Relaxed surfaces of NiNbSe2 (Pmna)

Miller indices refer to the conventional cell with roughly a = 7.8 Å, b = 7.0 Å, c = 6.1 Å. A slab's termination, or an adsorbate's site, needn't be the most stable one. Unless it was free, the lattice is the bulk crystal's, which may come from another functional.

A (010) slab (8 Nb, 8 Ni and 16 Se atoms), relaxed in RPBE:
32
Lattice="6.049 0 0 0 7.7172 0 0 0 25.7028" pbc="T T F"
Se 4.537 1.929 6.37
Se 4.537 5.788 6.37
Se 1.538 0 7.06
Se 1.487 3.859 7.06
Ni 5.192 0 7.643
Ni 3.882 3.859 7.643
Nb 3.024 1.547 8.538
Nb 0 2.312 8.538
Nb 0 5.405 8.538
Nb 3.024 6.171 8.538
Ni 0.857 0 9.434
Ni 2.167 3.859 9.434
Se 4.511 0 10.015
Se 4.563 3.859 10.015
Se 1.512 1.929 10.706
Se 1.512 5.788 10.706
Se 4.537 1.929 14.997
Se 4.537 5.788 14.997
Se 1.538 0 15.687
Se 1.486 3.859 15.687
Ni 5.192 0 16.269
Ni 3.882 3.859 16.269
Nb 3.025 1.547 17.165
Nb 0 2.312 17.165
Nb 0 5.405 17.165
Nb 3.025 6.171 17.165
Ni 0.857 0 18.06
Ni 2.167 3.859 18.06
Se 4.511 0 18.643
Se 4.562 3.859 18.643
Se 1.512 1.929 19.333
Se 1.512 5.788 19.333

A (010) slab with N added as an adsorbate (1 N, 8 Nb, 8 Ni and 16 Se atoms), relaxed in RPBE with the first 20 atoms held:
33
Lattice="6.049 0 0 0 7.7172 0 0 0 25.7028" pbc="T T F"
Se 4.537 1.929 5.12
Se 4.537 5.788 5.12
Se 1.538 0 5.81
Se 1.487 3.859 5.81
Ni 5.192 0 6.393
Ni 3.882 3.859 6.393
Nb 3.024 1.547 7.288
Nb 0 2.312 7.288
Nb 0 5.405 7.288
Nb 3.024 6.171 7.288
Ni 0.857 0 8.184
Ni 2.167 3.859 8.184
Se 4.511 0 8.765
Se 4.563 3.859 8.765
Se 1.512 1.929 9.456
Se 1.512 5.788 9.456
Se 4.537 1.929 13.747
Se 4.537 5.788 13.747
Se 1.538 0 14.437
Se 1.486 3.859 14.437
Ni 3.923 3.856 15.036
Ni 5.153 7.667 15.146
Nb 0.095 2.239 15.791
Nb 3.018 1.548 15.928
Nb 2.956 6.138 15.867
Nb 6.003 5.302 16.065
N 3.914 0.001 16.74
Ni 2.183 3.822 16.812
Ni 0.891 7.649 16.893
Se 4.582 3.509 17.395
Se 5.028 6.899 18.008
Se 1.489 1.898 18.087
Se 1.729 5.695 18.169

A (010) slab (8 Nb, 8 Ni and 16 Se atoms), relaxed in RPBE with the first 20 atoms held:
32
Lattice="6.049 0 0 0 7.7172 0 0 0 25.7028" pbc="T T F"
Se 4.537 1.929 5.12
Se 4.537 5.788 5.12
Se 1.538 0 5.81
Se 1.487 3.859 5.81
Ni 5.192 0 6.393
Ni 3.882 3.859 6.393
Nb 3.024 1.547 7.288
Nb 0 2.312 7.288
Nb 0 5.405 7.288
Nb 3.024 6.171 7.288
Ni 0.857 0 8.184
Ni 2.167 3.859 8.184
Se 4.511 0 8.765
Se 4.563 3.859 8.765
Se 1.512 1.929 9.456
Se 1.512 5.788 9.456
Se 4.537 1.929 13.747
Se 4.537 5.788 13.747
Se 1.538 0 14.437
Se 1.486 3.859 14.437
Ni 3.879 3.83 15.017
Ni 5.196 7.688 15.018
Nb 0.04 2.269 15.864
Nb 2.985 6.127 15.863
Nb 3.063 1.496 15.965
Nb 6.011 5.355 15.965
Ni 2.169 3.818 16.81
Ni 0.857 7.676 16.812
Se 4.558 3.723 17.387
Se 4.515 7.581 17.389
Se 1.521 1.878 18.082
Se 1.504 5.736 18.082

A (010) slab with H added as an adsorbate (1 H, 8 Nb, 8 Ni and 16 Se atoms), relaxed in RPBE with the first 20 atoms held:
33
Lattice="6.049 0 0 0 7.7172 0 0 0 25.7028" pbc="T T F"
Se 4.537 1.929 5.12
Se 4.537 5.788 5.12
Se 1.538 0 5.81
Se 1.487 3.859 5.81
Ni 5.192 0 6.393
Ni 3.882 3.859 6.393
Nb 3.024 1.547 7.288
Nb 0 2.312 7.288
Nb 0 5.405 7.288
Nb 3.024 6.171 7.288
Ni 0.857 0 8.184
Ni 2.167 3.859 8.184
Se 4.511 0 8.765
Se 4.563 3.859 8.765
Se 1.512 1.929 9.456
Se 1.512 5.788 9.456
Se 4.537 1.929 13.747
Se 4.537 5.788 13.747
Se 1.538 0 14.437
Se 1.486 3.859 14.437
Ni 3.9 3.859 15.004
Ni 5.204 0 15.059
Nb 0.017 2.304 15.897
Nb 0.017 5.413 15.897
Nb 3.071 1.525 15.976
Nb 3.071 6.192 15.976
Ni 2.172 3.859 16.784
Ni 0.849 0 16.919
H 2.449 0 16.969
Se 4.562 3.859 17.37
Se 4.621 0 17.508
Se 1.486 2.034 18.125
Se 1.486 5.684 18.125

A (010) slab with H added as an adsorbate (1 H, 8 Nb, 8 Ni and 16 Se atoms), relaxed in RPBE with the first 20 atoms held:
33
Lattice="6.049 0 0 0 7.7172 0 0 0 25.7028" pbc="T T F"
Se 4.537 1.929 5.12
Se 4.537 5.788 5.12
Se 1.538 0 5.81
Se 1.487 3.859 5.81
Ni 5.192 0 6.393
Ni 3.882 3.859 6.393
Nb 3.024 1.547 7.288
Nb 0 2.312 7.288
Nb 0 5.405 7.288
Nb 3.024 6.171 7.288
Ni 0.857 0 8.184
Ni 2.167 3.859 8.184
Se 4.511 0 8.765
Se 4.563 3.859 8.765
Se 1.512 1.929 9.456
Se 1.512 5.788 9.456
Se 4.537 1.929 13.747
Se 4.537 5.788 13.747
Se 1.538 0 14.437
Se 1.486 3.859 14.437
Ni 5.182 0.014 15.03
Ni 3.889 3.841 15.03
Nb 6.023 2.36 15.944
Nb 0.025 5.446 15.887
Nb 2.993 6.125 15.874
Nb 3.051 1.495 15.953
Ni 0.84 0.024 16.806
Ni 2.185 3.834 16.808
H 4.539 1.924 17.018
Se 4.595 4.077 17.422
Se 4.476 7.485 17.419
Se 1.508 1.93 18.097
Se 1.516 5.791 18.072

A (010) slab with H added as an adsorbate (1 H, 8 Nb, 8 Ni and 16 Se atoms), relaxed in RPBE with the first 20 atoms held:
33
Lattice="6.049 0 0 0 7.7172 0 0 0 25.7028" pbc="T T F"
Se 4.537 1.929 5.12
Se 4.537 5.788 5.12
Se 1.538 0 5.81
Se 1.487 3.859 5.81
Ni 5.192 0 6.393
Ni 3.882 3.859 6.393
Nb 3.024 1.547 7.288
Nb 0 2.312 7.288
Nb 0 5.405 7.288
Nb 3.024 6.171 7.288
Ni 0.857 0 8.184
Ni 2.167 3.859 8.184
Se 4.511 0 8.765
Se 4.563 3.859 8.765
Se 1.512 1.929 9.456
Se 1.512 5.788 9.456
Se 4.537 1.929 13.747
Se 4.537 5.788 13.747
Se 1.538 0 14.437
Se 1.486 3.859 14.437
Ni 5.195 0.039 15.021
Ni 3.878 3.894 15.028
Nb 2.944 1.614 15.834
Nb 0.061 5.464 15.853
Nb 6 2.376 15.974
Nb 3.079 6.247 15.977
Ni 0.862 0.05 16.824
Ni 2.182 3.9 16.836
Se 4.511 0.191 17.396
Se 4.557 4.103 17.405
H 0.02 2.462 17.895
Se 1.639 1.944 18.143
Se 1.526 5.848 18.089

A (010) slab with C added as an adsorbate (1 C, 8 Nb, 8 Ni and 16 Se atoms), relaxed in RPBE with the first 20 atoms held:
33
Lattice="6.049 0 0 0 7.7172 0 0 0 25.7028" pbc="T T F"
Se 4.537 1.929 5.12
Se 4.537 5.788 5.12
Se 1.538 0 5.81
Se 1.487 3.859 5.81
Ni 5.192 0 6.393
Ni 3.882 3.859 6.393
Nb 3.024 1.547 7.288
Nb 0 2.312 7.288
Nb 0 5.405 7.288
Nb 3.024 6.171 7.288
Ni 0.857 0 8.184
Ni 2.167 3.859 8.184
Se 4.511 0 8.765
Se 4.563 3.859 8.765
Se 1.512 1.929 9.456
Se 1.512 5.788 9.456
Se 4.537 1.929 13.747
Se 4.537 5.788 13.747
Se 1.538 0 14.437
Se 1.486 3.859 14.437
Ni 5.244 0.011 15.02
Ni 3.903 3.804 15.041
Nb 2.936 6.08 15.781
Nb 3.117 1.424 15.988
Nb 6.031 2.318 16.004
Nb 5.99 5.424 15.953
C 4.269 7.275 16.678
Ni 2.162 3.822 16.805
Ni 0.866 0.052 16.88
Se 4.559 3.951 17.421
Se 4.821 0.747 18.021
Se 1.701 1.933 18.144
Se 1.474 5.772 18.066

A (010) slab (8 Nb, 8 Ni and 16 Se atoms), relaxed in r2SCAN+rVV10:
32
Lattice="6.049 0 0 0 7.7172 0 0 0 25.6576" pbc="T T F"
Se 4.537 1.929 7.383
Se 4.537 5.788 7.383
Se 1.523 0 8.07
Se 1.502 3.859 8.07
Ni 5.198 0 8.623
Ni 3.875 3.859 8.623
Nb 3.024 1.544 9.502
Nb 0 2.314 9.502
Nb 0 5.403 9.502
Nb 3.024 6.173 9.502
Ni 0.848 0 10.392
Ni 2.177 3.859 10.392
Se 4.526 0 10.931
Se 4.548 3.859 10.931
Se 1.512 1.929 11.623
Se 1.512 5.788 11.623
Se 4.537 1.929 14.035
Se 4.537 5.788 14.035
Se 1.523 0 14.727
Se 1.501 3.859 14.727
Ni 5.201 0 15.266
Ni 3.872 3.859 15.266
Nb 3.025 1.544 16.155
Nb 0 2.314 16.155
Nb 0 5.403 16.155
Nb 3.025 6.173 16.155
Ni 0.851 0 17.035
Ni 2.174 3.859 17.035
Se 4.526 0 17.588
Se 4.547 3.859 17.588
Se 1.512 1.929 18.275
Se 1.512 5.788 18.275
